Relaxed structures from a DFT study of the etch step *TaCl3 + *Cl → TaCl4(g) (the Ta is an adatom, and takes Cl from the terrace) on Ta(110) with 0.8 Cl per nm² on its terrace

They can include metastable forms and reference structures, such as a clean host or a free molecule. Learned potentials proposed many of the starting structures, and made any amorphous part.

A slab (4 Cl and 65 Ta atoms), relaxed in r2SCAN+rVV10 with the first 32 atoms held:
69
Lattice="11.4097 0 0 -3.8032 10.7572 0 0 0 22.5" pbc="T T F"
Ta 0.951 1.345 6
Ta 3.803 1.345 6
Ta 6.656 1.345 6
Ta 9.508 1.345 6
Ta 0 4.034 6
Ta 2.852 4.034 6
Ta 5.705 4.034 6
Ta 8.557 4.034 6
Ta -0.951 6.723 6
Ta 1.902 6.723 6
Ta 4.754 6.723 6
Ta 7.606 6.723 6
Ta -1.902 9.412 6
Ta 0.951 9.412 6
Ta 3.803 9.412 6
Ta 6.656 9.412 6
Ta 0 0 8.329
Ta 2.852 0 8.329
Ta 5.705 0 8.329
Ta 8.557 0 8.329
Ta -0.951 2.689 8.329
Ta 1.902 2.689 8.329
Ta 4.754 2.689 8.329
Ta 7.606 2.689 8.329
Ta -1.902 5.379 8.329
Ta 0.951 5.379 8.329
Ta 3.803 5.379 8.329
Ta 6.656 5.379 8.329
Ta -2.852 8.068 8.329
Ta 0 8.068 8.329
Ta 2.852 8.068 8.329
Ta 5.705 8.068 8.329
Ta 0.951 1.348 10.645
Ta 3.801 1.355 10.637
Ta 9.515 1.356 10.594
Ta -0.006 4.008 10.627
Ta 2.861 4.012 10.623
Ta 5.72 4.029 10.649
Ta 8.558 4.026 10.627
Ta 1.901 6.72 10.586
Ta 7.624 6.719 10.645
Ta -1.91 9.422 10.649
Ta 6.65 9.41 10.641
Ta 6.654 1.343 10.653
Ta -0.946 6.735 10.681
Ta 4.766 6.737 10.689
Ta 0.95 9.429 10.694
Ta 3.804 9.425 10.652
Ta 4.807 2.644 12.848
Ta 0.938 5.281 12.84
Ta 8.512 8.098 12.825
Ta 11.384 0.005 12.89
Ta 2.777 0.087 12.914
Ta 8.628 0.096 12.916
Ta 10.462 2.636 12.882
Ta 1.934 2.707 12.916
Ta 7.636 2.7 12.876
Ta 9.469 5.331 12.927
Ta 6.751 5.356 12.926
Ta 2.857 8.071 12.879
Ta 5.7 0.057 13.025
Ta 3.802 5.331 12.958
Ta 0.057 8.087 13.04
Ta 5.775 8.103 13.004
Ta 2.143 6.373 14.803
Cl 3.68 9.57 14.754
Cl -0.479 6.349 14.873
Cl 5.383 6.326 14.856
Cl 0.286 9.936 14.863

A slab (4 Cl and 65 Ta atoms), relaxed in r2SCAN+rVV10 with the first 32 atoms held:
69
Lattice="11.4097 0 0 -3.8032 10.7572 0 0 0 22.5" pbc="T T F"
Ta 0.951 1.345 6
Ta 3.803 1.345 6
Ta 6.656 1.345 6
Ta 9.508 1.345 6
Ta 0 4.034 6
Ta 2.852 4.034 6
Ta 5.705 4.034 6
Ta 8.557 4.034 6
Ta -0.951 6.723 6
Ta 1.902 6.723 6
Ta 4.754 6.723 6
Ta 7.606 6.723 6
Ta -1.902 9.412 6
Ta 0.951 9.412 6
Ta 3.803 9.412 6
Ta 6.656 9.412 6
Ta 0 0 8.329
Ta 2.852 0 8.329
Ta 5.705 0 8.329
Ta 8.557 0 8.329
Ta -0.951 2.689 8.329
Ta 1.902 2.689 8.329
Ta 4.754 2.689 8.329
Ta 7.606 2.689 8.329
Ta -1.902 5.379 8.329
Ta 0.951 5.379 8.329
Ta 3.803 5.379 8.329
Ta 6.656 5.379 8.329
Ta -2.852 8.068 8.329
Ta 0 8.068 8.329
Ta 2.852 8.068 8.329
Ta 5.705 8.068 8.329
Ta 0.951 1.343 10.621
Ta 3.795 1.348 10.637
Ta 9.515 1.35 10.637
Ta -0.005 4.027 10.624
Ta 8.576 4.036 10.64
Ta -0.945 6.712 10.644
Ta 4.764 6.719 10.615
Ta 7.622 6.717 10.625
Ta -1.901 9.407 10.628
Ta 0.943 9.406 10.637
Ta 6.67 9.407 10.647
Ta 6.666 1.343 10.692
Ta 2.853 4.026 10.65
Ta 5.716 4.022 10.658
Ta 1.895 6.735 10.672
Ta 3.789 9.426 10.686
Ta 2.815 0.021 12.866
Ta 8.607 0.028 12.907
Ta -0.91 2.665 12.889
Ta 1.91 2.67 12.883
Ta 4.721 2.695 12.921
Ta 7.736 2.652 12.941
Ta -1.813 5.327 12.901
Ta 3.821 5.298 12.875
Ta 0.891 5.389 12.897
Ta 8.563 8.033 12.877
Ta -0.068 8.12 12.884
Ta 5.788 8.062 12.885
Ta -3.756 10.74 12.876
Ta 1.796 10.747 12.937
Ta 6.721 5.369 13.003
Ta 2.761 8.138 12.987
Cl 6.268 1.667 14.781
Cl 2.425 6.368 14.889
Ta 5.011 6.516 14.925
Cl 4.325 9.02 14.904
Cl 6.797 5.174 15.648

A slab (64 Ta atoms), relaxed in r2SCAN+rVV10 with the first 32 atoms held:
64
Lattice="11.4097 0 0 -3.8032 10.7572 0 0 0 22.5" pbc="T T F"
Ta 0.951 1.345 6
Ta 3.803 1.345 6
Ta 6.656 1.345 6
Ta 9.508 1.345 6
Ta 0 4.034 6
Ta 2.852 4.034 6
Ta 5.705 4.034 6
Ta 8.557 4.034 6
Ta -0.951 6.723 6
Ta 1.902 6.723 6
Ta 4.754 6.723 6
Ta 7.606 6.723 6
Ta -1.902 9.412 6
Ta 0.951 9.412 6
Ta 3.803 9.412 6
Ta 6.656 9.412 6
Ta 0 0 8.329
Ta 2.852 0 8.329
Ta 5.705 0 8.329
Ta 8.557 0 8.329
Ta -0.951 2.689 8.329
Ta 1.902 2.689 8.329
Ta 4.754 2.689 8.329
Ta 7.606 2.689 8.329
Ta -1.902 5.379 8.329
Ta 0.951 5.379 8.329
Ta 3.803 5.379 8.329
Ta 6.656 5.379 8.329
Ta -2.852 8.068 8.329
Ta 0 8.068 8.329
Ta 2.852 8.068 8.329
Ta 5.705 8.068 8.329
Ta 0.951 1.344 10.649
Ta 3.803 1.344 10.649
Ta 6.656 1.345 10.65
Ta 9.508 1.345 10.649
Ta 2.853 4.033 10.65
Ta 5.705 4.033 10.65
Ta 8.558 4.034 10.65
Ta 1.902 6.723 10.65
Ta 4.754 6.723 10.648
Ta 7.606 6.723 10.65
Ta -1.902 9.412 10.649
Ta 3.803 9.412 10.65
Ta 6.656 9.413 10.649
Ta 0 4.034 10.65
Ta -0.95 6.723 10.65
Ta 0.951 9.413 10.651
Ta 0.002 0.001 12.885
Ta 2.853 -0.001 12.883
Ta 5.706 0.001 12.886
Ta -0.95 2.69 12.885
Ta 1.902 2.687 12.886
Ta 4.755 2.691 12.886
Ta 7.608 2.688 12.884
Ta -1.9 5.377 12.884
Ta 0.951 5.379 12.885
Ta 3.802 5.375 12.886
Ta 6.655 5.38 12.884
Ta -2.852 8.068 12.883
Ta 0.001 8.068 12.887
Ta 2.853 8.068 12.883
Ta 5.707 8.069 12.885
Ta 4.754 10.755 12.885

A molecule (4 Cl and 1 Ta atoms, net moment 1 μB), relaxed in r2SCAN+rVV10:
5
pbc="F F F"
Ta 0 0 0
Cl 1.427 0.406 1.714
Cl -2.258 -0.143 0.146
Cl 0.27 1.855 -1.275
Cl 0.561 -2.117 -0.585

A slab (4 Cl and 65 Ta atoms), relaxed in r2SCAN+rVV10 with the first 32 atoms held:
69
Lattice="11.4097 0 0 -3.8032 10.7572 0 0 0 22.5" pbc="T T F"
Ta 0.951 1.345 6
Ta 3.803 1.345 6
Ta 6.656 1.345 6
Ta 9.508 1.345 6
Ta 0 4.034 6
Ta 2.852 4.034 6
Ta 5.705 4.034 6
Ta 8.557 4.034 6
Ta -0.951 6.723 6
Ta 1.902 6.723 6
Ta 4.754 6.723 6
Ta 7.606 6.723 6
Ta -1.902 9.412 6
Ta 0.951 9.412 6
Ta 3.803 9.412 6
Ta 6.656 9.412 6
Ta 0 0 8.329
Ta 2.852 0 8.329
Ta 5.705 0 8.329
Ta 8.557 0 8.329
Ta -0.951 2.689 8.329
Ta 1.902 2.689 8.329
Ta 4.754 2.689 8.329
Ta 7.606 2.689 8.329
Ta -1.902 5.379 8.329
Ta 0.951 5.379 8.329
Ta 3.803 5.379 8.329
Ta 6.656 5.379 8.329
Ta -2.852 8.068 8.329
Ta 0 8.068 8.329
Ta 2.852 8.068 8.329
Ta 5.705 8.068 8.329
Ta 2.807 3.96 10.571
Ta 5.726 4.014 10.629
Ta 1.88 6.743 10.629
Ta 4.8 6.797 10.571
Ta 3.823 1.341 10.669
Ta 6.656 1.332 10.661
Ta 9.497 1.333 10.651
Ta 0.96 1.355 10.67
Ta -0.011 4.043 10.675
Ta 8.567 4.032 10.656
Ta -0.96 6.726 10.656
Ta 7.617 6.714 10.675
Ta -1.891 9.424 10.651
Ta 0.95 9.425 10.661
Ta 3.783 9.416 10.669
Ta 6.646 9.402 10.67
Ta 3.803 5.38 12.547
Ta 0 0 12.907
Ta 5.705 0 12.895
Ta 2.835 0.068 12.885
Ta 7.634 2.67 12.879
Ta 10.453 2.664 12.858
Ta -1.902 5.379 12.903
Ta -2.847 8.093 12.857
Ta -0.028 8.087 12.879
Ta 4.771 10.689 12.885
Ta 1.923 2.728 12.996
Ta 6.673 5.313 12.963
Ta 0.933 5.445 12.962
Ta 5.683 8.03 12.996
Ta 4.796 2.714 13.115
Ta 2.811 8.044 13.116
Ta 3.802 5.379 14.993
Cl 1.584 4.231 15.223
Cl 6.021 6.527 15.223
Cl 4.743 3.21 15.612
Cl 2.866 7.549 15.613

A slab (4 Cl and 65 Ta atoms), relaxed in r2SCAN+rVV10 with the first 32 atoms held:
69
Lattice="11.4097 0 0 -3.8032 10.7572 0 0 0 22.5" pbc="T T F"
Ta 0.951 1.345 6
Ta 3.803 1.345 6
Ta 6.656 1.345 6
Ta 9.508 1.345 6
Ta 0 4.034 6
Ta 2.852 4.034 6
Ta 5.705 4.034 6
Ta 8.557 4.034 6
Ta -0.951 6.723 6
Ta 1.902 6.723 6
Ta 4.754 6.723 6
Ta 7.606 6.723 6
Ta -1.902 9.412 6
Ta 0.951 9.412 6
Ta 3.803 9.412 6
Ta 6.656 9.412 6
Ta 0 0 8.329
Ta 2.852 0 8.329
Ta 5.705 0 8.329
Ta 8.557 0 8.329
Ta -0.951 2.689 8.329
Ta 1.902 2.689 8.329
Ta 4.754 2.689 8.329
Ta 7.606 2.689 8.329
Ta -1.902 5.379 8.329
Ta 0.951 5.379 8.329
Ta 3.803 5.379 8.329
Ta 6.656 5.379 8.329
Ta -2.852 8.068 8.329
Ta 0 8.068 8.329
Ta 2.852 8.068 8.329
Ta 5.705 8.068 8.329
Ta 2.807 3.962 10.571
Ta 5.726 4.013 10.625
Ta 1.881 6.743 10.626
Ta 4.8 6.795 10.57
Ta 3.824 1.342 10.671
Ta 6.657 1.332 10.662
Ta 9.497 1.333 10.652
Ta 0.96 1.355 10.671
Ta -0.009 4.044 10.675
Ta 8.567 4.031 10.656
Ta -0.96 6.726 10.656
Ta 7.617 6.713 10.676
Ta -1.891 9.423 10.652
Ta 0.949 9.425 10.662
Ta 3.783 9.415 10.67
Ta 6.646 9.401 10.67
Ta 3.803 5.378 12.549
Ta 5.705 0 12.895
Ta 2.837 0.067 12.883
Ta 7.636 2.67 12.882
Ta 10.457 2.665 12.857
Ta -1.9 5.377 12.899
Ta -2.848 8.091 12.858
Ta -0.028 8.086 12.881
Ta 4.769 10.689 12.883
Ta 7.605 10.756 12.907
Ta 1.92 2.727 12.996
Ta 6.668 5.307 12.964
Ta 0.94 5.448 12.966
Ta 5.686 8.031 12.994
Ta 4.801 2.719 13.119
Ta 2.806 8.038 13.118
Ta 3.806 5.379 14.994
Cl 1.583 4.235 15.224
Cl 6.029 6.52 15.223
Cl 4.722 3.198 15.616
Cl 2.884 7.557 15.616

A slab (4 Cl and 65 Ta atoms), relaxed in r2SCAN+rVV10 with the first 32 atoms held:
69
Lattice="11.4097 0 0 -3.8032 10.7572 0 0 0 22.5" pbc="T T F"
Ta 0.951 1.345 6
Ta 3.803 1.345 6
Ta 6.656 1.345 6
Ta 9.508 1.345 6
Ta 0 4.034 6
Ta 2.852 4.034 6
Ta 5.705 4.034 6
Ta 8.557 4.034 6
Ta -0.951 6.723 6
Ta 1.902 6.723 6
Ta 4.754 6.723 6
Ta 7.606 6.723 6
Ta -1.902 9.412 6
Ta 0.951 9.412 6
Ta 3.803 9.412 6
Ta 6.656 9.412 6
Ta 0 0 8.329
Ta 2.852 0 8.329
Ta 5.705 0 8.329
Ta 8.557 0 8.329
Ta -0.951 2.689 8.329
Ta 1.902 2.689 8.329
Ta 4.754 2.689 8.329
Ta 7.606 2.689 8.329
Ta -1.902 5.379 8.329
Ta 0.951 5.379 8.329
Ta 3.803 5.379 8.329
Ta 6.656 5.379 8.329
Ta -2.852 8.068 8.329
Ta 0 8.068 8.329
Ta 2.852 8.068 8.329
Ta 5.705 8.068 8.329
Ta 2.788 3.959 10.555
Ta 7.626 6.726 10.628
Ta 1.871 6.75 10.645
Ta 4.814 6.799 10.566
Ta 0.949 1.346 10.657
Ta 3.809 1.336 10.679
Ta 6.666 1.334 10.682
Ta 9.512 1.345 10.653
Ta -0.015 4.043 10.664
Ta 5.723 4.01 10.672
Ta 8.569 4.03 10.665
Ta -0.959 6.718 10.659
Ta -1.899 9.397 10.654
Ta 0.95 9.427 10.653
Ta 3.787 9.424 10.673
Ta 6.65 9.406 10.663
Ta 3.776 5.37 12.509
Ta 7.657 2.637 12.931
Ta -0.918 2.69 12.881
Ta -1.895 5.378 12.891
Ta 6.695 5.409 12.926
Ta -0.019 8.093 12.869
Ta 8.485 8.064 12.9
Ta -3.798 10.749 12.891
Ta -0.957 10.743 12.865
Ta 1.918 10.736 12.921
Ta 4.783 10.751 12.879
Ta 1.901 2.741 12.963
Ta 5.681 8.002 13.024
Ta 2.822 8.076 12.971
Ta 4.774 2.649 13.066
Ta 0.93 5.402 13.122
Ta 3.769 5.128 14.912
Cl 6.116 4.034 15.006
Cl 3.199 2.709 15.21
Cl 4.312 7.573 15.25
Cl 1.473 5.652 15.585
